Relaxed crystal structures

LiCdCoF6 (C2/c), relaxed in r2SCAN+U:
{"group": "C2/c", "cell": {"a": 5.112, "b": 8.707, "c": 9.604, "beta": 90.04}, "sites": [["Li", "4e", 0, 0.3305, 0.25], ["Cd", "4a", 0, 0, 0], ["Co", "4e", 0, 0.6662, 0.25], ["F", "8f", 0.1451, 0.4938, 0.8618], ["F", "8f", 0.1698, 0.1846, 0.8625], ["F", "8f", 0.1853, 0.1737, 0.3622]]}

CoF3 (C2/m), relaxed in r2SCAN+U:
{"group": "I2/m", "cell": {"a": 7.398, "b": 7.43, "c": 7.39, "beta": 90.65}, "sites": [["Co", "4e", 0.25, 0.25, 0.25], ["Co", "4f", 0.25, 0.25, 0.75], ["F", "8j", 0.0071, 0.2907, 0.2044], ["F", "8j", 0.2874, 0.2002, 0.993], ["F", "4i", 0.1994, 0, 0.2914], ["F", "4i", 0.2028, 0, 0.7092]]}

CuCoF6 (C2/m), relaxed in r2SCAN+U:
{"group": "I2/m", "cell": {"a": 7.289, "b": 7.286, "c": 7.307, "beta": 88.85}, "sites": [["Co", "4e", 0.25, 0.25, 0.25], ["Cu", "4f", 0.25, 0.25, 0.75], ["F", "8j", 0.0006, 0.2953, 0.2014], ["F", "8j", 0.2861, 0.1961, 0.9984], ["F", "4i", 0.1931, 0, 0.2999], ["F", "4i", 0.199, 0, 0.7049]]}
